Relaxed structures from a DFT study of an O vacancy near the interface of amorphous HfO2 on amorphous In2O3

They can include metastable forms and reference structures, such as a clean host or a free molecule. Learned potentials proposed many of the starting structures, and made any amorphous part.

A periodic cell (Hf80In104O315, charge +2), relaxed in HSE06:
499
Lattice="11 11 0 -11 11 0 0 0 26.2338" pbc="T T T"
O -0.113 9.492 0.036
O -0.107 20.507 0.054
Hf -3.275 8.145 0.239
Hf 7.707 8.166 0.249
Hf 5.534 5.536 0.341
Hf -5.547 5.579 0.251
O -1.479 7.179 0.313
O -5.184 9.509 0.274
O 5.813 9.484 0.277
O -1.496 18.201 0.328
O 0.002 4.561 0.383
O -0.055 15.521 0.417
O 3.755 17.515 0.547
In 1.794 5.692 0.605
O 3.861 6.51 0.566
In -1.171 11.225 0.634
In 9.841 11.253 0.615
O 1.053 11.828 0.587
O -9.922 11.859 0.571
O -3.262 11.854 0.738
O 7.742 11.869 0.725
In 1.697 16.696 0.727
O 2.724 3.692 1.005
O 2.681 14.677 0.993
O -8.226 9.707 1.139
O 2.783 9.684 1.143
In 0.768 2.918 1.414
In -6.703 8.335 1.405
In -5.264 11.379 1.395
In 5.736 11.375 1.382
In 0.742 13.867 1.398
In 4.32 8.334 1.467
O -4.598 7.225 1.592
O -7.209 12.304 1.61
O 3.777 12.291 1.593
O 6.489 7.224 1.691
O -2.331 9.347 1.695
O 8.646 9.375 1.707
O -1.074 1.981 1.881
In -0.256 8.325 1.918
O -1.103 12.947 1.925
In 7.948 13.838 1.972
In -3.045 13.881 2.043
O 5.519 15.692 2.035
In -0.331 19.379 1.958
O 1.505 7.206 2.12
O -5.443 15.674 2.13
O 1.429 18.291 2.167
In -8.872 11.173 2.466
In 2.131 11.16 2.475
O -4.882 13.066 2.62
O 6.1 13.083 2.593
In 4.193 14.12 2.644
In -6.799 14.112 2.689
O 0.963 4.708 2.888
O 0.973 15.791 2.877
O -2.791 4.665 3.11
O 0.272 10.115 3.091
O 0.216 21.199 3.124
O 5.68 10.22 3.207
O -2.777 15.71 3.15
O 1.356 1.954 3.299
O -5.335 10.237 3.252
O 1.339 12.957 3.295
In -4.58 6.023 3.385
O -6.76 7.569 3.396
In 7.501 9.19 3.38
In -3.477 9.274 3.372
O 4.251 7.583 3.459
In -4.505 16.989 3.473
In -0.847 5.344 3.611
In -0.859 16.395 3.642
In 2.381 6.459 3.816
O -0.935 7.428 3.75
In 2.363 17.495 3.819
O -1.105 18.477 3.758
In -0.704 1.432 3.912
In -0.718 12.485 3.968
O 8.254 12.922 4.009
O -2.745 13.031 4.095
O 3.455 15.572 4.122
O 3.453 4.55 4.168
O -3.765 7.598 4.422
O 2.705 10.541 4.533
O -8.283 10.574 4.501
In 6.323 11.967 4.513
In 1.551 3.603 4.648
O 7.1 7.621 4.597
In -4.645 12.007 4.554
O -6.649 13.071 4.631
O 4.317 13.076 4.582
In 1.566 14.63 4.627
O -0.612 3.414 4.807
O -0.578 14.489 4.765
In -6.744 9.096 4.854
In 4.262 9.07 4.955
O 7.896 10.412 4.986
O -3.076 10.49 4.972
In 0.833 9.576 5.056
In 0.835 20.615 5.078
In -2.848 3.686 5.189
O -4.685 5.116 5.331
O 2.25 19.065 5.328
O 2.295 8.009 5.372
In -2.756 14.671 5.439
O -4.657 16.096 5.442
O 1.179 5.573 5.547
In -2.022 7.496 5.636
O 1.271 16.598 5.572
O -0.223 0.483 5.689
O -1.832 5.465 5.658
O -0.267 11.444 5.684
In 4.736 14.801 5.739
O -1.789 16.528 5.73
In -2.115 18.547 5.731
In -6.238 14.767 5.809
O 5.157 10.807 6.085
In -7.768 11.922 6.104
In 3.244 11.919 6.091
O 6.67 13.51 6.073
O -5.853 10.793 6.151
O -4.314 13.46 6.185
O 1.844 2.572 6.428
O 1.843 13.536 6.381
O -0.6 8.861 6.466
O -0.657 19.882 6.461
O -6.32 7.993 6.611
In 9.081 10.632 6.615
In -1.957 10.523 6.676
O 4.743 8.144 6.839
In -0.33 4.779 6.949
In 2.438 6.62 7.005
In -0.232 15.901 7
In 2.599 17.724 7.001
In -4.989 6.361 7.127
In 5.921 6.418 7.124
O 4.094 5.28 7.171
O -3.386 7.853 7.175
O 4.159 16.267 7.21
O 7.525 7.861 7.405
O 4.239 13.447 7.38
O -1.204 14.012 7.403
O -9.034 10.926 7.537
In 0.39 12.532 7.515
O -6.757 13.416 7.465
In 0.395 1.527 7.565
O -1.248 2.965 7.574
O 1.919 10.887 7.586
In -4.992 12.33 7.776
In 6.056 12.531 7.761
In -5.226 9.341 7.865
In 5.94 9.513 7.883
O 7.528 10.991 7.977
O 1.474 4.913 8.142
O -3.551 10.751 8.059
O 1.553 15.964 8.149
O -0.981 6.324 8.251
O -0.817 17.463 8.305
O -0.822 11.042 8.425
O 10.229 10.954 8.41
O -3.402 15.849 8.421
In 2.973 14.591 8.531
In 2.915 3.557 8.552
O -3.757 5.114 8.592
O 1.641 7.589 8.62
In 0.423 9.243 8.597
O 1.723 18.641 8.614
In 0.277 20.072 8.607
O 4.715 11.108 8.818
O -6.276 10.93 8.946
In -2.735 7.108 9.067
O -5.048 7.644 9.078
In -2.671 17.853 9.126
In -2.224 14.281 9.232
O 5.94 6.638 9.333
O 1.527 2.1 9.391
In -2.319 3.427 9.352
O 1.543 13.131 9.381
In -8.336 11.227 9.538
O -4.378 13.326 9.513
In 2.694 11.318 9.558
O 6.658 13.354 9.567
In 0.556 5.983 9.674
O -1.362 8.778 9.716
O -1.512 19.71 9.738
In -4.911 15.477 9.825
In 0.732 16.977 9.762
In 8.711 10.718 9.93
O 6.555 9.654 10.05
In -2.352 10.707 10.012
O -0.635 15.329 10.04
O 4.116 4.215 10.12
O -0.664 4.346 10.14
O 4.032 15.102 10.194
In 6.015 15.425 10.153
O 1.564 9.808 10.391
O -9.671 9.903 10.389
O -1.67 1.697 10.642
O -1.717 12.747 10.623
In 5.668 11.59 10.661
O -4.31 9.999 10.781
In -5.391 11.812 10.771
In 5.866 7.897 11.001
In 0.301 2.783 11.08
O -3.054 7.261 11.149
In -5.359 7.953 11.104
In 0.396 13.92 11.119
O -3.24 4.147 11.331
O 3.738 11.87 11.293
O -7.38 12.009 11.254
O -3.141 18.027 11.252
O 3.537 18.379 11.256
O -3.554 15.231 11.406
O 1.606 4.554 11.499
O 0.569 7.041 11.46
O 1.645 15.778 11.505
O 0.408 18.13 11.459
O -5.281 5.867 11.667
O 3.936 7.173 11.721
In -1.264 8.198 11.818
In -1.397 19.165 11.841
In 1.958 19.554 11.825
In 3.528 5.11 11.927
In 2.062 8.473 11.876
O 8.908 10.152 12.034
In 3.654 16.37 11.959
O -2.001 10.207 12.098
O 6.79 11.901 12.292
In -2.756 13.527 12.365
In 8.218 13.465 12.426
O -4.325 12.178 12.48
O 0.953 1.498 12.712
In -3.35 5.813 12.674
O 1.147 12.81 12.742
O -0.809 3.564 12.885
In 0.183 5.391 12.943
O 5.895 8.747 12.884
In 3.233 13.014 12.921
O -0.883 14.743 12.853
In -3.103 16.559 12.934
In -7.948 13.027 12.956
O -6.522 14.502 12.986
In 0.276 16.515 13.017
O -5.265 8.678 13.07
In -3.91 10.229 13.138
O 4.401 14.651 13.106
O 0.21 8.949 13.278
In 10.447 10.946 13.274
O 0.109 20.02 13.318
O -1.505 6.695 13.351
In 7.222 10.204 13.444
O -1.491 17.738 13.446
O 3.149 8.978 13.538
O -7.971 9.082 13.515
In -0.807 10.716 13.721
O 3.83 5.742 14.022
O 9.221 12.457 14.007
O -1.72 12.575 13.98
O 7.114 14.252 14.143
O 3.944 17.069 14.128
O 1.54 3.897 14.212
Hf 4.618 7.681 14.189
O -3.71 14.588 14.199
O -4.663 17.082 14.198
O 1.432 15.125 14.293
O -4.263 5.835 14.521
Hf 0.162 13.636 14.539
Hf 0.095 2.6 14.594
Hf -6.551 8.073 14.638
O -7.332 11.949 14.579
O 3.752 11.889 14.57
O -2.18 9.29 14.668
Hf -5.683 15.183 14.739
O 0.728 6.343 14.757
O 8.681 9.254 14.768
In -8.786 10.426 14.822
In 2.296 10.353 14.802
Hf 5.381 15.228 14.806
O 0.782 17.537 14.806
O 0.488 0.539 15.125
O -4.064 11.288 15.109
O 0.566 11.521 15.075
Hf -0.554 7.906 15.179
O 6.904 11.326 15.217
Hf -0.571 19.033 15.187
Hf 2.385 5.441 15.514
O 5.912 8.315 15.511
Hf 2.421 16.513 15.539
O -4.834 8.344 15.603
Hf -3.026 13.168 15.602
O -1.356 3.564 15.661
O 1.151 8.842 15.726
Hf 7.929 13.169 15.659
O -1.306 14.56 15.687
O 1.159 19.919 15.792
O 3.587 3.779 15.904
O 3.559 14.832 15.897
O 3.325 7.195 16.047
O -7.155 9.738 16.073
O -1.949 17.463 16.138
O -1.839 6.446 16.221
Hf -6.059 11.584 16.191
O -5.091 13.55 16.169
Hf 4.894 11.588 16.289
O 5.89 13.598 16.301
Hf -3.971 17.902 16.33
O 3.345 18.206 16.297
Hf -3.9 6.793 16.385
O 3.669 9.928 16.397
Hf -2.922 9.992 16.511
O 0.957 13.423 16.538
O -5.249 16.297 16.533
O 0.92 2.468 16.594
Hf 8.136 10.08 16.599
O -1.811 11.748 16.554
O 9.208 11.801 16.638
O -5.318 5.329 16.676
O -1.073 9.066 16.941
O -1.066 20.079 17.001
Hf -1.635 4.707 17.297
Hf 2.393 8.539 17.285
Hf -1.672 15.741 17.255
Hf 0.143 0.827 17.441
O 1.835 5.039 17.401
Hf 0.121 11.816 17.424
O 1.782 16.064 17.396
Hf 2.338 19.562 17.378
O -2.973 3.203 17.505
O -4.717 10.743 17.471
O 6.309 10.815 17.545
O -2.995 14.205 17.464
O 7.408 8.394 17.589
O -7.359 12.119 17.605
Hf 2.604 3.09 17.659
O -3.481 8.349 17.678
O 3.646 12.232 17.7
Hf 2.578 14.121 17.65
O 1.34 10.323 18.015
O -9.586 10.362 18.019
Hf -4.761 15.006 17.961
Hf 6.236 14.993 18.012
O 0.77 7.426 18.101
O 0.776 18.463 18.133
O -3.367 5.606 18.241
O -3.424 16.642 18.203
O -6.569 14.413 18.543
O 4.386 14.517 18.555
O -0.412 15.475 18.733
O -0.359 4.455 18.755
O -2.46 10.268 18.817
Hf -0.827 8.601 18.933
O 8.545 10.221 18.857
O 1.469 12.676 18.936
O 1.518 1.679 18.952
O -0.945 12.568 19.021
Hf -0.816 19.619 19.002
O -0.904 1.55 19.052
Hf -4.409 9.649 19.116
Hf 6.56 9.653 19.141
O -7.779 9.039 19.208
O 3.168 8.995 19.189
Hf 1.261 5.817 19.341
Hf 1.241 16.809 19.343
Hf -8.058 11.14 19.417
Hf 2.894 11.116 19.379
O 5.813 7.847 19.471
O -5.178 7.858 19.51
O 2.157 3.874 19.641
O 3.201 6.222 19.623
O 2.118 14.878 19.637
O 3.157 17.265 19.632
O -1.984 18.276 19.847
O -1.951 7.256 19.868
O -6.011 10.746 19.896
O 4.944 10.684 19.926
Hf 0.252 2.941 20.137
Hf 0.214 13.947 20.116
O -4.856 15.471 20.051
O 6.149 15.464 20.094
Hf -3.849 6.409 20.226
Hf -3.863 17.4 20.215
O -0.466 9.964 20.361
Hf -2.043 11.555 20.427
Hf 8.955 11.566 20.443
O -0.438 20.99 20.398
Hf -6.885 14.686 20.521
Hf 4.096 14.657 20.524
O 0.47 7.501 20.587
Hf -6.975 7.66 20.583
Hf 4.021 7.666 20.551
O -3.77 12.792 20.617
O 7.22 12.782 20.605
O 0.444 18.521 20.602
O -7.316 12.706 20.791
O 3.674 12.687 20.77
O -3.794 10.237 21.053
O 7.194 10.235 21.06
O 0.281 15.947 21.141
O 0.308 4.936 21.157
O 1.971 10.729 21.226
O -1.386 2.46 21.335
O -2.551 5.141 21.284
O -8.999 10.716 21.252
O -1.401 13.465 21.339
O -2.56 16.147 21.28
O 5.486 6.619 21.545
Hf -5.355 11.777 21.519
Hf 5.627 11.764 21.523
O -5.53 6.612 21.575
Hf -1.095 6.551 21.839
Hf 0.873 9.111 21.802
Hf -3.535 14.489 21.839
Hf 7.45 14.489 21.824
Hf 0.887 20.109 21.847
Hf -1.109 17.561 21.86
O 1.118 2.476 21.989
O 3.215 4.701 21.992
O -3.183 7.571 22.008
O 1.104 13.48 21.968
O 3.212 15.704 21.97
O -3.177 18.574 22.018
O 2.771 8.056 22.081
O 5.383 13.844 22.131
O -5.605 13.866 22.13
O 2.774 19.04 22.121
O -1.702 11.128 22.396
O 9.288 11.132 22.399
O -0.983 8.52 22.671
O -6.706 10.946 22.745
O 4.273 10.944 22.747
O -0.984 19.529 22.693
Hf -8.483 12.084 22.822
Hf 2.496 12.08 22.81
Hf -2.958 9.555 22.899
Hf 8.039 9.557 22.908
Hf 1.334 4.46 23.001
Hf 1.324 15.463 22.977
O -4.52 4.762 23.21
O 0.672 6.475 23.166
O -4.518 15.775 23.225
O 0.656 17.472 23.159
Hf -0.745 1.771 23.27
Hf -0.75 12.769 23.274
Hf -4.489 6.783 23.405
Hf 6.49 6.797 23.4
O -4.192 11.294 23.55
O 6.789 11.299 23.529
O -2.771 13.771 23.52
O 8.23 13.75 23.49
O -4.842 8.818 23.64
O 6.156 8.828 23.636
Hf -6.547 15.401 23.629
Hf 4.443 15.385 23.61
O -10.157 11.554 23.772
O 0.831 11.574 23.776
O -7.969 13.821 23.836
O 3.03 13.805 23.813
O -1.751 6.262 23.913
O 1.151 9.018 23.878
O -1.764 17.259 23.933
O 1.154 19.994 23.921
O -0.223 3.641 23.977
O 4.574 6.429 24.015
Hf 2.622 7.303 24.048
O -0.222 14.645 23.974
O -6.386 6.399 24.121
Hf 2.618 18.278 24.106
O 2.516 16.207 24.438
O 2.504 5.225 24.493
Hf 5.029 10.303 24.548
Hf -5.958 10.302 24.552
Hf -0.532 7.865 24.716
Hf -0.547 18.86 24.745
O -2.424 8.996 24.817
O 8.569 9.012 24.828
O 3.515 8.925 24.93
O -7.841 11.448 24.874
O 3.142 11.44 24.883
O -7.483 8.923 24.961
O -1.601 12.125 25.032
O 9.393 12.108 25.008
Hf -3.538 12.744 25.107
Hf 7.459 12.742 25.076
In -1.566 4.696 25.29
In -1.584 15.668 25.282
O -4.076 6.55 25.438
O -6.02 14.917 25.539
O 4.968 14.888 25.516
O -4.122 17.583 25.455
O 1.257 7.317 25.623
Hf -9.208 10.14 25.583
Hf 1.797 10.106 25.586
O -5.5 12.147 25.587
O 5.5 12.132 25.581
O 1.216 18.241 25.635
In -7.426 13.258 25.89
In 3.559 13.253 25.876
O -3.085 3.543 26.156
O -3.121 14.562 26.202
